Relaxed surfaces of Nb5N6 (P63/mcm)

Miller indices refer to the conventional cell with roughly a = 5.2 Å, c = 10.4 Å. A slab's termination, or an adsorbate's site, needn't be the most stable one. Unless it was free, the lattice is the bulk crystal's, which may come from another functional.

A (10-12) slab with C added as an adsorbate (1 C, 36 N and 30 Nb atoms), relaxed in RPBE with the first 44 atoms held:
67
Lattice="5.2529 0 0 0 13.8613 0 0 0 24.4208" pbc="T T F"
N 1.017 2.011 6.193
N 1.609 8.942 6.193
Nb 1.697 0.098 6.617
N 1.865 5.01 6.633
Nb 0.929 7.029 6.617
N 0.762 11.941 6.633
Nb 2.448 3.085 7.041
Nb 0.178 10.016 7.041
N 3.46 0.951 7.089
N 4.419 7.882 7.089
Nb 3.528 5.946 7.656
Nb 4.351 12.877 7.656
N 4.361 3.896 7.783
N 3.519 10.827 7.783
Nb 5.093 1.849 7.932
Nb 2.786 8.779 7.932
N 0.908 0.037 8.46
N 1.718 6.968 8.46
Nb 0.83 4.963 8.661
Nb 1.796 11.894 8.661
N 1.693 2.968 8.863
N 0.934 9.899 8.863
N 4.353 5.88 9.606
N 3.526 12.81 9.606
Nb 3.492 3.889 9.845
Nb 4.388 10.82 9.845
N 4.418 1.935 10.066
N 3.461 8.866 10.066
Nb 5.246 0.001 10.316
Nb 2.633 6.932 10.316
N 1.719 4.95 10.657
N 0.908 11.88 10.657
Nb 0.912 2.931 10.96
Nb 1.714 9.862 10.96
N 1.719 0.912 11.264
N 0.908 7.843 11.264
Nb 5.246 5.861 11.605
Nb 2.633 12.792 11.605
N 4.418 3.927 11.855
N 3.461 10.857 11.855
Nb 3.492 1.973 12.076
Nb 4.388 8.903 12.076
N 3.526 6.913 12.315
N 4.353 13.844 12.315
N 0.927 9.821 13.042
N 1.712 2.895 13.068
Nb 0.853 0.93 13.231
Nb 1.799 7.832 13.252
N 0.926 5.827 13.462
N 1.771 12.821 13.507
Nb 5.189 3.943 13.941
Nb 2.806 10.973 13.975
N 4.422 1.977 14.083
N 3.528 8.893 14.136
Nb 3.522 0.03 14.35
Nb 4.355 6.825 14.261
N 3.499 4.917 14.847
N 4.386 11.833 14.811
Nb 0.173 9.69 14.862
Nb 2.619 2.962 14.965
Nb 1.71 5.799 15.306
N 0.774 7.775 15.285
Nb 0.945 12.641 15.344
N 1.009 3.876 15.69
N 1.598 10.764 15.721
C 1.998 0.514 16.071
N 2.835 1.386 16.415

A (10-12) slab with C added as an adsorbate (1 C, 36 N and 30 Nb atoms), relaxed in RPBE with the first 44 atoms held:
67
Lattice="5.2529 0 0 0 13.8613 0 0 0 24.4208" pbc="T T F"
N 1.017 2.011 6.193
N 1.609 8.942 6.193
Nb 1.697 0.098 6.617
N 1.865 5.01 6.633
Nb 0.929 7.029 6.617
N 0.762 11.941 6.633
Nb 2.448 3.085 7.041
Nb 0.178 10.016 7.041
N 3.46 0.951 7.089
N 4.419 7.882 7.089
Nb 3.528 5.946 7.656
Nb 4.351 12.877 7.656
N 4.361 3.896 7.783
N 3.519 10.827 7.783
Nb 5.093 1.849 7.932
Nb 2.786 8.779 7.932
N 0.908 0.037 8.46
N 1.718 6.968 8.46
Nb 0.83 4.963 8.661
Nb 1.796 11.894 8.661
N 1.693 2.968 8.863
N 0.934 9.899 8.863
N 4.353 5.88 9.606
N 3.526 12.81 9.606
Nb 3.492 3.889 9.845
Nb 4.388 10.82 9.845
N 4.418 1.935 10.066
N 3.461 8.866 10.066
Nb 5.246 0.001 10.316
Nb 2.633 6.932 10.316
N 1.719 4.95 10.657
N 0.908 11.88 10.657
Nb 0.912 2.931 10.96
Nb 1.714 9.862 10.96
N 1.719 0.912 11.264
N 0.908 7.843 11.264
Nb 5.246 5.861 11.605
Nb 2.633 12.792 11.605
N 4.418 3.927 11.855
N 3.461 10.857 11.855
Nb 3.492 1.973 12.076
Nb 4.388 8.903 12.076
N 3.526 6.913 12.315
N 4.353 13.844 12.315
N 0.94 9.82 13.048
N 1.702 2.891 13.054
Nb 0.837 0.896 13.255
Nb 1.788 7.807 13.276
N 0.815 5.825 13.512
N 1.719 12.762 13.462
Nb 5.073 3.894 13.971
Nb 2.779 10.95 13.992
N 3.523 8.906 14.149
N 4.337 1.944 14.165
Nb 4.326 6.869 14.316
Nb 3.526 13.798 14.275
N 4.403 11.854 14.835
Nb 2.429 2.78 14.896
Nb 0.177 9.694 14.866
C 3.542 4.904 15.043
N 1.834 0.852 15.313
N 0.821 7.816 15.291
Nb 0.916 12.707 15.305
Nb 1.633 5.833 15.489
N 0.967 3.921 15.699
N 1.597 10.795 15.716
N 3.571 5.914 16.066

A (10-12) slab (36 N and 30 Nb atoms), relaxed in RPBE with the first 44 atoms held:
66
Lattice="5.2529 0 0 0 13.8613 0 0 0 24.4208" pbc="T T F"
N 1.017 2.011 6.193
N 1.609 8.942 6.193
Nb 1.697 0.098 6.617
N 1.865 5.01 6.633
Nb 0.929 7.029 6.617
N 0.762 11.941 6.633
Nb 2.448 3.085 7.041
Nb 0.178 10.016 7.041
N 3.46 0.951 7.089
N 4.419 7.882 7.089
Nb 3.528 5.946 7.656
Nb 4.351 12.877 7.656
N 4.361 3.896 7.783
N 3.519 10.827 7.783
Nb 5.093 1.849 7.932
Nb 2.786 8.779 7.932
N 0.908 0.037 8.46
N 1.718 6.968 8.46
Nb 0.83 4.963 8.661
Nb 1.796 11.894 8.661
N 1.693 2.968 8.863
N 0.934 9.899 8.863
N 4.353 5.88 9.606
N 3.526 12.81 9.606
Nb 3.492 3.889 9.845
Nb 4.388 10.82 9.845
N 4.418 1.935 10.066
N 3.461 8.866 10.066
Nb 5.246 0.001 10.316
Nb 2.633 6.932 10.316
N 1.719 4.95 10.657
N 0.908 11.88 10.657
Nb 0.912 2.931 10.96
Nb 1.714 9.862 10.96
N 1.719 0.912 11.264
N 0.908 7.843 11.264
Nb 5.246 5.861 11.605
Nb 2.633 12.792 11.605
N 4.418 3.927 11.855
N 3.461 10.857 11.855
Nb 3.492 1.973 12.076
Nb 4.388 8.903 12.076
N 3.526 6.913 12.315
N 4.353 13.844 12.315
N 1.694 2.893 13.058
N 0.935 9.824 13.058
Nb 0.829 0.899 13.26
Nb 1.799 7.83 13.26
N 0.911 5.826 13.46
N 1.718 12.755 13.461
Nb 5.093 4.015 13.984
Nb 2.786 10.943 13.985
N 4.359 1.968 14.139
N 3.521 8.897 14.139
Nb 4.353 6.848 14.264
Nb 3.528 13.777 14.265
N 3.464 4.908 14.83
N 4.42 11.841 14.829
Nb 2.447 2.775 14.88
Nb 0.181 9.708 14.881
N 1.864 0.852 15.288
Nb 1.7 5.763 15.302
N 0.762 7.784 15.289
Nb 0.93 12.692 15.303
N 1.022 3.855 15.729
N 1.61 10.783 15.731
